Relaxed structures from a DFT study of an O dangling bond (backed by one Si) near the interface of SiO2 on Si0.5Ge0.5(001) strained to Si

They can include metastable forms and reference structures, such as a clean host or a free molecule. Learned potentials proposed many of the starting structures, and made any amorphous part.

A periodic cell (Ge44H5O69Si89, charge -1), relaxed in r2SCAN:
207
Lattice="10.8886 0 0 0 10.8886 0 0.5626 0.159 30.5215" pbc="T T T"
O 2.869 8.166 0.137
O 8.364 2.678 0.281
Si 4.398 4.138 0.587
Si 1.696 7.084 0.567
Si 3.942 9.328 0.612
Si 1.312 1.25 0.683
Si 9.144 9.106 0.739
Si 7.281 1.541 0.784
Si 7.5 7.354 0.768
Si 9.409 3.807 0.877
Si 2.806 5.391 1.845
Ge 5.618 8.237 1.942
Ge 5.701 2.801 2.041
Si 8.278 5.505 2.035
Ge 0.139 8.222 1.954
Si 2.805 10.886 1.986
Si 8.288 10.819 2.124
Ge 0.103 2.642 2.162
Ge 4.201 6.763 3.296
Ge 4.208 1.388 3.356
Si 1.535 4.088 3.382
Ge 9.71 6.797 3.435
Si 1.487 9.554 3.417
Si 6.989 4.157 3.487
Si 6.88 9.555 3.486
Ge 9.627 1.271 3.557
Si 2.872 8.176 4.733
Si 2.881 2.768 4.786
Ge 0.172 5.396 4.847
Ge 5.536 5.438 4.842
Si 8.304 8.196 4.801
Si 8.315 2.765 4.853
Ge 0.146 10.808 4.926
Ge 5.527 10.9 4.868
Ge 1.546 1.383 6.224
Ge 6.959 1.395 6.248
Si 4.181 4.085 6.244
Ge 1.566 6.819 6.212
Ge 6.969 6.825 6.224
Si 4.151 9.51 6.214
Si 9.66 4.068 6.255
Si 9.609 9.49 6.276
Si 2.86 5.425 7.647
Si 8.297 5.409 7.62
Ge 0.146 8.17 7.643
Ge 5.572 8.215 7.635
Si 2.837 10.854 7.626
Si 8.285 10.868 7.647
Ge 0.154 2.743 7.666
Ge 5.58 2.775 7.659
Ge 4.177 1.357 9.018
Ge 9.645 6.767 9.034
Si 1.507 9.53 9.049
Ge 9.63 1.35 9.07
Si 1.539 4.083 9.059
Si 6.98 4.097 9.062
Ge 4.2 6.81 9.062
Si 6.944 9.55 9.056
Si 2.883 2.746 10.449
Si 8.295 8.17 10.398
Si 8.3 2.757 10.476
Ge 5.6 5.42 10.477
Ge 11.027 5.384 10.461
Si 2.85 8.21 10.455
Ge 11.021 10.844 10.481
Ge 5.548 10.893 10.453
Si 9.591 9.481 11.822
Ge 1.557 1.36 11.859
Ge 6.909 1.405 11.88
Si 4.218 4.072 11.872
Si 9.657 4.067 11.891
Ge 1.535 6.782 11.851
Ge 7.003 6.817 11.875
Si 4.165 9.572 11.862
Ge 10.953 8.117 13.218
Ge 5.581 8.246 13.208
Si 8.214 10.805 13.179
Ge 11.062 2.727 13.273
Si 2.905 5.413 13.26
Si 8.337 5.417 13.296
Si 2.861 10.889 13.327
Ge 5.559 2.796 13.381
Ge 9.596 1.245 14.512
Ge 4.267 6.846 14.63
Si 1.453 9.445 14.562
Si 1.587 4.075 14.66
Si 6.913 9.539 14.68
Ge 4.169 1.394 14.829
Si 7.018 4.148 14.755
Ge 9.638 6.777 14.773
Si 10.932 10.723 15.873
Si 8.376 2.659 15.98
Si 2.799 8.165 15.967
Ge 11.123 5.378 16.104
Ge 5.816 5.711 16.13
Si 8.262 8.235 16.092
Si 3.017 2.991 16.225
Ge 5.613 10.886 16.185
O 1.077 0.903 16.559
Si 10.086 3.597 17.267
Si 7.311 1.165 17.434
Si 4.231 4.595 17.364
Si 1.827 6.58 17.4
Si 3.975 9.596 17.362
Si 9.441 9.75 17.385
Si 0.81 1.985 17.746
O 2.303 2.645 17.711
Ge 6.947 7.177 17.788
O 3.068 5.634 17.901
O 8.406 10.924 17.912
H 3.051 10.551 18.034
O 5.023 3.963 18.629
H 9.643 4.003 18.61
O 6.806 2.004 18.733
O 1.113 7.217 18.711
O 9.994 8.95 18.7
Si 5.333 8.547 18.898
O 11.221 1.157 19.04
Si 6.32 3.398 19.409
O 7.549 4.471 19.407
O 9.603 6.405 19.455
Si 10.643 7.662 19.463
Si 8.027 6.013 19.669
O 5.943 9.84 19.717
O 4.743 7.517 20.029
Si 10.97 1.238 20.653
O 5.859 3.117 20.903
O 11.045 8.126 20.949
O 9.364 1.148 20.982
O 0.721 2.603 21.134
Si 5.651 10.404 21.224
O 0.735 10.751 21.243
O 4.686 0.796 21.263
O 7.77 6.306 21.252
O 3.268 2.972 21.509
Si 4.541 7.662 21.645
Si 4.701 2.349 21.756
O 7.072 10.84 21.829
O 1.604 4.928 21.905
Si 10.968 9.432 21.911
O 3.028 7.244 21.989
O 4.914 9.199 22.029
Si 8.62 0.244 22.112
Si 1.784 3.276 22.224
O 9.39 9.709 22.182
O 5.546 6.698 22.45
Si 7.021 6.11 22.691
Si 2.338 6.012 22.82
O 6.979 4.561 23.165
O 5.274 2.477 23.272
O 0.828 9.136 23.299
O 8.729 0.989 23.532
O 3.551 5.278 23.598
O 1.625 2.832 23.686
O 7.721 6.975 23.871
O 1.385 6.665 23.956
Si 6.207 3.485 24.121
Si 0.702 8.024 24.462
O 10.048 7.721 24.758
Si 8.128 1.233 24.998
O 7.243 2.585 24.983
Si 3.945 5.152 25.137
O 5.324 4.313 25.191
Si 8.607 7.213 25.202
O 7.24 10.821 25.442
O 4.202 6.64 25.739
O 1.367 8.586 25.812
O 9.371 1.439 26.009
O 2.761 4.454 25.956
O 8.723 5.804 26.015
O 7.991 8.364 26.177
O 5.48 8.896 26.256
Si 6.943 9.575 26.433
H 2.845 10.576 26.364
O 0.814 2.683 26.682
Si 4.608 7.678 26.895
Si 2.175 9.408 26.938
Si 10.214 2.234 27.122
Si 2.089 3.573 27.094
O 9.395 3.599 27.493
Si 9.026 5.181 27.476
O 3.29 8.371 27.549
O 3.226 2.608 27.741
O 5.408 4.152 27.916
O 5.47 6.845 28.01
O 7.007 10.177 27.951
O 10.279 6.019 28.119
O 1.138 9.924 28.086
O 5.463 1.456 28.248
O 1.67 4.63 28.256
O 10.382 1.172 28.359
O 7.69 5.387 28.371
Si 4.641 2.831 28.468
Si 6.095 5.465 28.586
Si 6.214 0.23 28.995
Si 0.617 5.522 29.062
Si 11.045 10.756 29.061
O 9.926 9.744 29.687
O 1.435 6.741 29.758
O 5.131 10.214 29.808
H 7.769 7.271 29.862
O 7.274 0.902 30.009
O 4.446 3.138 30.061
H 2.447 2.3 30.196
O 10.839 4.587 30.188
O 5.787 5.394 30.194
O 0.953 0.328 30.395

A periodic cell (Ge44H5O69Si89, charge -1), relaxed in r2SCAN:
207
Lattice="10.8886 0 0 0 10.8886 0 0.5626 0.159 30.5215" pbc="T T T"
O 2.879 8.16 0.138
O 8.381 2.677 0.258
Si 4.414 4.139 0.604
Si 1.707 7.08 0.572
Si 3.952 9.324 0.612
Si 1.333 1.235 0.676
Si 7.516 7.357 0.747
Si 9.158 9.116 0.726
Si 7.291 1.548 0.767
Si 9.45 3.791 0.845
Si 2.813 5.388 1.851
Ge 0.15 8.23 1.949
Ge 5.632 8.229 1.932
Ge 5.724 2.803 2.046
Si 8.313 5.503 1.997
Si 2.822 10.883 1.99
Si 8.29 10.822 2.113
Ge 0.107 2.615 2.159
Ge 4.211 6.763 3.294
Ge 4.223 1.39 3.355
Si 1.538 4.075 3.375
Ge 9.72 6.798 3.422
Si 1.497 9.557 3.416
Si 7.02 4.166 3.471
Si 6.887 9.553 3.477
Ge 9.624 1.265 3.56
Si 2.881 8.177 4.731
Si 2.889 2.767 4.782
Ge 0.177 5.392 4.837
Ge 5.555 5.438 4.83
Si 8.311 8.194 4.792
Si 8.323 2.768 4.852
Ge 0.151 10.807 4.925
Ge 5.536 10.897 4.865
Ge 1.55 1.386 6.221
Ge 6.963 1.398 6.245
Si 4.192 4.087 6.234
Ge 1.57 6.817 6.204
Ge 6.975 6.828 6.221
Si 4.156 9.511 6.213
Si 9.666 4.071 6.254
Si 9.614 9.488 6.271
Si 2.867 5.426 7.639
Si 8.3 5.411 7.619
Ge 0.149 8.168 7.638
Ge 5.575 8.216 7.633
Si 2.839 10.855 7.625
Si 8.289 10.87 7.643
Ge 0.159 2.746 7.664
Ge 5.581 2.776 7.655
Ge 4.177 1.362 9.016
Ge 9.647 6.77 9.033
Si 1.506 9.532 9.045
Ge 9.631 1.354 9.068
Si 1.544 4.088 9.054
Si 6.98 4.1 9.059
Ge 4.2 6.812 9.061
Si 6.946 9.554 9.053
Si 2.881 2.75 10.447
Si 8.296 8.175 10.396
Si 8.298 2.759 10.474
Ge 5.598 5.423 10.476
Ge 11.028 5.388 10.458
Si 2.847 8.213 10.453
Ge 11.018 10.845 10.48
Ge 5.548 10.897 10.45
Si 9.587 9.487 11.826
Ge 1.552 1.365 11.857
Ge 6.907 1.407 11.882
Si 4.214 4.075 11.871
Si 9.653 4.073 11.886
Ge 1.529 6.79 11.854
Ge 7.001 6.824 11.873
Si 4.161 9.579 11.857
Ge 10.945 8.123 13.226
Ge 5.579 8.258 13.203
Si 8.208 10.808 13.187
Ge 11.052 2.729 13.269
Si 2.902 5.42 13.257
Si 8.334 5.423 13.293
Si 2.855 10.895 13.325
Ge 5.552 2.797 13.382
Ge 9.588 1.253 14.52
Si 1.573 4.084 14.649
Ge 4.266 6.859 14.622
Si 1.448 9.456 14.564
Si 7.011 4.154 14.748
Si 6.899 9.547 14.691
Ge 4.162 1.394 14.833
Ge 9.619 6.789 14.781
Si 10.917 10.722 15.88
Si 8.356 2.665 15.985
Si 2.803 8.179 15.961
Ge 11.115 5.388 16.096
Ge 5.816 5.722 16.119
Si 8.227 8.233 16.113
Si 3.004 3.002 16.207
Ge 5.6 10.89 16.206
O 1.057 0.889 16.595
Si 10.068 3.612 17.258
Si 4.224 4.607 17.334
Si 1.825 6.592 17.381
Si 3.97 9.592 17.386
Si 9.414 9.752 17.386
Si 7.294 1.18 17.457
Si 0.797 2.008 17.743
O 2.289 2.665 17.698
Ge 6.913 7.17 17.82
O 3.064 5.643 17.873
O 8.401 10.943 17.921
H 3.033 10.551 18.036
O 5.018 3.964 18.591
H 9.624 4.013 18.603
O 1.105 7.252 18.669
O 9.975 8.964 18.704
O 6.798 2.011 18.768
Si 5.279 8.516 18.957
O 0.355 1.228 19.081
Si 6.285 3.41 19.42
O 9.614 6.411 19.443
Si 10.649 7.676 19.45
O 7.523 4.472 19.461
Si 8.037 6.015 19.684
O 5.943 9.793 19.763
O 4.634 7.523 20.075
Si 10.938 1.263 20.675
O 5.73 3.146 20.891
O 11.085 8.16 20.918
O 9.337 1.145 20.988
O 0.613 2.657 21.223
O 2.04 5.109 21.238
O 4.715 0.76 21.298
O 7.833 6.327 21.266
Si 5.652 10.345 21.275
O 0.734 10.808 21.288
O 3.153 2.733 21.653
Si 4.459 7.626 21.719
Si 4.678 2.302 21.792
Si 1.781 3.601 21.855
Si 10.995 9.439 21.907
O 7.072 10.801 21.879
Si 8.622 0.209 22.121
O 4.896 9.169 22.084
O 2.997 7.231 22.17
O 9.407 9.687 22.151
O 5.581 6.69 22.411
Si 7.041 6.115 22.681
Si 2.262 5.773 22.803
O 7.023 4.546 23.116
O 5.266 2.498 23.291
O 1.476 4.172 23.308
O 0.841 9.152 23.3
O 8.783 0.947 23.543
O 3.661 5.302 23.571
O 1.273 6.595 23.846
O 7.721 6.96 23.889
Si 6.25 3.503 24.102
Si 0.714 7.97 24.404
O 10.042 7.778 24.75
O 7.279 2.573 24.942
Si 8.149 1.216 24.994
Si 4.003 5.145 25.105
O 5.422 4.359 25.191
Si 8.624 7.223 25.201
O 7.25 10.816 25.442
O 4.168 6.604 25.799
O 1.422 8.477 25.765
O 2.857 4.309 25.872
O 9.389 1.441 26.009
O 8.768 5.818 26.022
O 7.992 8.358 26.19
O 5.48 8.88 26.246
H 2.803 10.538 26.291
Si 6.94 9.565 26.431
O 0.832 2.689 26.616
Si 4.605 7.673 26.908
Si 2.162 9.361 26.887
Si 10.239 2.245 27.113
Si 2.105 3.583 27.064
O 9.435 3.613 27.49
Si 9.026 5.189 27.484
O 3.299 8.39 27.56
O 3.174 2.615 27.817
O 5.353 4.164 27.925
O 6.991 10.184 27.943
O 5.475 6.86 28.032
O 1.099 9.892 28.009
O 1.654 4.725 28.122
O 5.439 1.461 28.243
O 10.233 6.041 28.192
O 7.666 5.351 28.347
O 10.434 1.193 28.35
Si 4.617 2.832 28.494
Si 6.078 5.463 28.587
Si 6.204 0.239 28.988
Si 0.623 5.527 29.047
Si 11.076 10.75 29.027
O 9.943 9.772 29.68
O 1.445 6.728 29.768
H 7.775 7.28 29.841
O 5.131 10.223 29.811
O 7.27 0.92 29.991
O 4.466 3.126 30.091
H 2.458 2.333 30.229
O 10.931 4.507 30.153
O 5.795 5.39 30.2
O 1.043 0.298 30.332

A periodic cell (Ge44H5O69Si89, charge +1), relaxed in r2SCAN:
207
Lattice="10.8886 0 0 0 10.8886 0 0.5626 0.159 30.5215" pbc="T T T"
O 2.857 8.173 0.138
O 8.362 2.68 0.278
Si 1.688 7.085 0.54
Si 4.391 4.141 0.559
Si 3.94 9.332 0.587
Si 1.301 1.238 0.652
Si 7.488 7.344 0.74
Si 9.13 9.103 0.707
Si 7.279 1.538 0.755
Si 9.418 3.806 0.85
Si 2.806 5.396 1.841
Ge 0.125 8.225 1.94
Ge 5.614 8.233 1.927
Ge 5.692 2.798 2.024
Si 8.278 5.504 2.019
Si 2.803 10.889 1.974
Ge 0.113 2.64 2.147
Si 8.29 10.817 2.115
Ge 4.206 1.389 3.337
Ge 4.199 6.767 3.277
Si 1.533 4.088 3.363
Ge 9.706 6.798 3.416
Si 1.483 9.552 3.387
Ge 9.63 1.276 3.532
Si 6.985 4.152 3.456
Si 6.877 9.552 3.465
Si 2.868 8.177 4.734
Si 2.877 2.767 4.784
Si 8.309 2.764 4.85
Ge 0.171 5.396 4.838
Ge 5.541 5.443 4.832
Si 8.3 8.194 4.8
Ge 0.146 10.805 4.917
Ge 5.526 10.901 4.857
Ge 1.541 1.377 6.21
Ge 6.955 1.389 6.235
Si 4.184 4.089 6.223
Si 9.66 4.071 6.238
Ge 1.561 6.814 6.2
Ge 6.966 6.821 6.215
Si 4.152 9.514 6.2
Si 9.609 9.492 6.261
Si 8.3 5.409 7.627
Ge 0.146 8.168 7.645
Ge 5.566 8.213 7.637
Si 2.84 10.854 7.634
Ge 0.149 2.74 7.667
Ge 5.577 2.775 7.659
Si 2.863 5.425 7.652
Si 8.285 10.869 7.653
Ge 4.176 1.363 9.014
Si 1.539 4.08 9.048
Ge 9.644 6.771 9.031
Si 1.507 9.528 9.042
Si 6.941 9.547 9.048
Ge 9.629 1.353 9.066
Si 6.979 4.096 9.054
Ge 4.199 6.811 9.06
Si 8.291 8.17 10.412
Si 2.88 2.746 10.464
Si 8.296 2.756 10.49
Ge 5.602 5.422 10.487
Ge 11.031 5.386 10.469
Si 2.847 8.208 10.471
Ge 11.022 10.844 10.49
Ge 5.549 10.895 10.462
Si 9.593 9.482 11.824
Ge 1.555 1.357 11.863
Ge 6.906 1.406 11.886
Si 4.219 4.074 11.874
Si 9.657 4.07 11.89
Ge 1.536 6.778 11.859
Ge 7.002 6.816 11.883
Si 4.165 9.574 11.862
Ge 10.95 8.114 13.234
Ge 5.579 8.247 13.228
Si 8.215 10.806 13.192
Ge 11.06 2.725 13.292
Si 2.908 5.412 13.28
Si 8.341 5.417 13.315
Si 2.862 10.891 13.345
Ge 5.557 2.797 13.399
Ge 9.591 1.25 14.522
Ge 4.263 6.848 14.646
Si 1.455 9.444 14.568
Si 1.586 4.074 14.67
Si 6.915 9.542 14.69
Ge 4.168 1.396 14.838
Si 7.017 4.151 14.768
Ge 9.639 6.777 14.788
Si 10.933 10.725 15.886
Si 8.377 2.661 16.001
Si 2.796 8.168 15.987
Ge 11.127 5.377 16.127
Ge 5.819 5.719 16.15
Si 8.263 8.239 16.112
Si 3.02 2.995 16.247
Ge 5.615 10.888 16.201
O 1.077 0.918 16.547
Si 10.086 3.599 17.288
Si 4.236 4.6 17.387
Si 1.829 6.584 17.425
Si 3.974 9.602 17.372
Si 9.446 9.753 17.407
Si 7.312 1.167 17.456
O 2.303 2.643 17.724
Si 0.811 1.981 17.755
Ge 6.952 7.179 17.805
O 3.071 5.638 17.914
O 8.408 10.925 17.921
H 3.05 10.562 18.039
O 5.029 3.964 18.643
H 9.652 4.002 18.633
O 6.807 2.006 18.746
O 1.115 7.221 18.729
O 10 8.95 18.713
Si 5.333 8.553 18.913
O 11.22 1.136 19.034
Si 6.326 3.4 19.428
O 7.554 4.472 19.412
O 9.607 6.405 19.457
Si 10.645 7.664 19.485
Si 8.035 6.01 19.686
O 5.933 9.853 19.72
O 4.74 7.517 20.028
Si 10.966 1.224 20.649
O 5.863 3.117 20.918
O 9.364 1.144 20.977
O 11.042 8.127 20.969
O 0.72 2.601 21.11
Si 5.651 10.405 21.238
O 4.685 0.796 21.285
O 7.772 6.315 21.258
O 0.741 10.752 21.253
O 3.272 2.974 21.512
Si 4.541 7.658 21.649
Si 4.707 2.349 21.773
O 7.076 10.839 21.829
O 1.597 4.935 21.893
Si 10.972 9.436 21.932
O 3.024 7.247 21.985
O 4.922 9.191 22.034
Si 8.621 0.249 22.119
Si 1.782 3.294 22.172
O 9.398 9.719 22.203
O 5.537 6.677 22.443
Si 7.018 6.107 22.695
Si 2.334 6.019 22.816
O 6.993 4.556 23.16
O 5.26 2.493 23.291
O 0.84 9.139 23.314
O 8.725 1.017 23.526
O 1.595 2.83 23.645
O 3.537 5.26 23.586
O 7.7 6.981 23.875
O 1.38 6.659 23.954
Si 6.214 3.496 24.128
Si 0.697 8.018 24.467
O 10.04 7.713 24.74
Si 8.12 1.237 24.995
O 7.235 2.589 24.997
Si 3.942 5.153 25.127
O 5.34 4.349 25.187
Si 8.601 7.212 25.196
O 7.236 10.817 25.422
O 4.156 6.642 25.738
O 1.348 8.562 25.831
O 2.768 4.408 25.923
O 9.361 1.43 26.015
O 8.718 5.801 26.008
O 7.995 8.363 26.178
O 5.478 8.887 26.228
H 2.817 10.579 26.333
Si 6.939 9.569 26.41
O 0.803 2.676 26.663
Si 4.596 7.684 26.878
Si 2.167 9.409 26.928
Si 10.205 2.233 27.116
Si 2.08 3.563 27.074
O 9.395 3.6 27.496
Si 9.012 5.179 27.466
O 3.296 8.393 27.55
O 3.201 2.597 27.75
O 5.38 4.154 27.91
O 6.996 10.174 27.931
O 5.459 6.848 27.994
O 10.254 6.024 28.128
O 1.145 9.931 28.092
O 5.456 1.462 28.244
O 1.662 4.646 28.216
O 10.383 1.183 28.366
O 7.674 5.377 28.363
Si 4.622 2.829 28.457
Si 6.079 5.467 28.562
Si 6.21 0.23 28.968
Si 0.611 5.523 29.033
Si 11.037 10.756 29.047
O 1.432 6.739 29.742
O 9.911 9.739 29.665
H 7.757 7.255 29.837
O 5.13 10.219 29.796
O 7.274 0.892 29.994
H 2.428 2.274 30.15
O 4.425 3.137 30.057
O 10.864 4.578 30.177
O 5.775 5.399 30.18
O 0.921 0.308 30.412

A periodic cell (Ge44H5O69Si89, net moment 1 μB), relaxed in r2SCAN:
207
Lattice="10.8886 0 0 0 10.8886 0 0.5626 0.159 30.5215" pbc="T T T"
O 2.864 8.167 0.138
O 8.366 2.676 0.277
Si 4.396 4.139 0.581
Si 1.692 7.084 0.559
Si 3.941 9.328 0.604
Si 1.309 1.244 0.674
Si 9.138 9.104 0.727
Si 7.281 1.539 0.771
Si 7.496 7.349 0.755
Si 9.419 3.803 0.861
Si 2.806 5.393 1.847
Ge 5.618 8.234 1.936
Ge 5.701 2.8 2.036
Si 8.284 5.504 2.023
Ge 0.134 8.225 1.95
Si 2.806 10.887 1.983
Si 8.289 10.818 2.12
Ge 0.108 2.639 2.159
Ge 4.21 1.389 3.349
Ge 4.202 6.765 3.289
Si 1.535 4.087 3.377
Ge 9.71 6.796 3.427
Si 1.487 9.553 3.406
Ge 9.628 1.272 3.548
Si 6.993 4.156 3.473
Si 6.88 9.553 3.477
Si 2.872 8.177 4.736
Si 2.882 2.767 4.787
Ge 0.173 5.396 4.845
Ge 5.542 5.44 4.837
Si 8.304 8.194 4.8
Si 8.314 2.765 4.853
Ge 0.147 10.807 4.924
Ge 5.529 10.901 4.864
Ge 1.546 1.381 6.219
Ge 6.959 1.393 6.243
Si 4.185 4.087 6.234
Si 9.662 4.069 6.249
Ge 1.566 6.817 6.207
Ge 6.97 6.823 6.221
Si 4.153 9.512 6.209
Si 9.611 9.491 6.269
Si 2.864 5.425 7.65
Si 8.301 5.409 7.624
Ge 0.148 8.169 7.644
Ge 5.571 8.214 7.637
Si 2.84 10.854 7.631
Ge 0.154 2.742 7.668
Ge 5.581 2.775 7.659
Si 8.287 10.869 7.651
Ge 4.179 1.36 9.017
Ge 9.647 6.769 9.033
Si 1.509 9.529 9.046
Ge 9.631 1.352 9.069
Si 1.542 4.082 9.054
Si 6.982 4.096 9.059
Ge 4.202 6.811 9.062
Si 6.945 9.549 9.053
Si 8.296 8.171 10.404
Si 2.884 2.747 10.456
Si 8.301 2.757 10.482
Ge 5.603 5.421 10.481
Ge 11.031 5.385 10.464
Si 2.851 8.21 10.462
Ge 11.024 10.844 10.485
Ge 5.551 10.895 10.457
Si 9.594 9.482 11.823
Ge 1.559 1.359 11.861
Ge 6.911 1.406 11.883
Si 4.221 4.073 11.873
Si 9.66 4.069 11.89
Ge 1.538 6.781 11.855
Ge 7.005 6.817 11.878
Si 4.168 9.573 11.862
Ge 10.954 8.116 13.225
Ge 5.583 8.247 13.215
Si 8.218 10.806 13.185
Ge 11.065 2.727 13.279
Si 2.91 5.414 13.268
Si 8.341 5.417 13.302
Si 2.864 10.89 13.335
Ge 5.56 2.797 13.388
Ge 9.599 1.248 14.515
Ge 4.269 6.848 14.636
Si 1.457 9.445 14.564
Si 1.59 4.076 14.663
Si 6.916 9.54 14.684
Ge 4.172 1.395 14.833
Si 7.02 4.15 14.759
Ge 9.641 6.778 14.778
Si 10.936 10.724 15.877
Si 8.378 2.66 15.985
Si 2.802 8.168 15.975
Ge 11.128 5.379 16.111
Ge 5.82 5.715 16.137
Si 8.264 8.236 16.099
Si 3.022 2.994 16.232
Ge 5.616 10.887 16.191
O 1.081 0.905 16.56
Si 10.087 3.599 17.271
Si 7.315 1.166 17.44
Si 4.237 4.598 17.373
Si 1.831 6.582 17.409
Si 3.977 9.6 17.367
Si 9.445 9.751 17.391
Si 0.813 1.988 17.746
O 2.305 2.648 17.715
Ge 6.95 7.18 17.794
O 3.072 5.635 17.906
O 8.411 10.925 17.916
H 3.053 10.557 18.037
O 5.027 3.965 18.637
H 9.649 4.001 18.617
O 6.811 2.006 18.735
O 1.117 7.217 18.718
O 10 8.951 18.705
Si 5.335 8.552 18.905
O 11.227 1.162 19.043
Si 6.327 3.4 19.413
O 7.554 4.473 19.411
O 9.608 6.405 19.455
Si 10.647 7.663 19.468
Si 8.032 6.015 19.673
O 5.941 9.847 19.722
O 4.746 7.519 20.031
Si 10.964 1.23 20.651
O 5.866 3.113 20.906
O 9.362 1.148 20.982
O 11.048 8.125 20.955
O 0.712 2.599 21.145
Si 5.652 10.405 21.233
O 0.735 10.753 21.249
O 4.681 0.795 21.278
O 7.773 6.317 21.252
O 3.276 2.978 21.506
Si 4.548 7.66 21.649
Si 4.711 2.349 21.761
O 7.07 10.849 21.835
O 1.604 4.936 21.901
Si 10.967 9.431 21.916
O 3.031 7.248 21.992
O 4.924 9.194 22.037
Si 8.62 0.245 22.116
Si 1.793 3.295 22.179
O 9.389 9.71 22.182
O 5.542 6.682 22.45
Si 7.025 6.109 22.689
Si 2.34 6.022 22.821
O 6.997 4.556 23.153
O 5.263 2.493 23.28
O 0.829 9.139 23.304
O 8.738 0.993 23.534
O 3.538 5.26 23.595
O 1.62 2.829 23.655
O 7.712 6.975 23.874
O 1.381 6.665 23.954
Si 6.218 3.494 24.119
Si 0.697 8.025 24.465
O 10.043 7.718 24.75
Si 8.126 1.231 24.998
O 7.243 2.584 24.981
Si 3.948 5.148 25.134
O 5.347 4.343 25.183
Si 8.603 7.212 25.201
O 7.237 10.818 25.433
O 4.164 6.636 25.745
O 1.359 8.579 25.818
O 2.777 4.397 25.927
O 9.367 1.436 26.014
O 8.723 5.803 26.015
O 7.992 8.364 26.178
O 5.477 8.885 26.238
H 2.83 10.581 26.349
Si 6.937 9.57 26.423
O 0.806 2.681 26.674
Si 4.597 7.679 26.888
Si 2.169 9.412 26.934
Si 10.207 2.234 27.125
Si 2.084 3.566 27.089
O 9.393 3.6 27.497
Si 9.015 5.181 27.477
O 3.291 8.385 27.55
O 3.203 2.6 27.765
O 5.382 4.152 27.914
O 6.995 10.174 27.941
O 5.46 6.845 28.002
O 10.257 6.024 28.135
O 1.138 9.931 28.086
O 5.455 1.458 28.247
O 1.666 4.66 28.216
O 10.381 1.179 28.366
O 7.674 5.378 28.365
Si 4.627 2.827 28.472
Si 6.08 5.464 28.577
Si 6.209 0.23 28.985
Si 0.613 5.524 29.049
Si 11.041 10.757 29.058
O 9.92 9.742 29.679
O 1.43 6.739 29.757
H 7.762 7.266 29.849
O 5.128 10.216 29.804
O 7.273 0.899 30.001
O 4.441 3.134 30.068
H 2.439 2.291 30.182
O 10.864 4.564 30.175
O 5.777 5.396 30.188
O 0.942 0.319 30.403
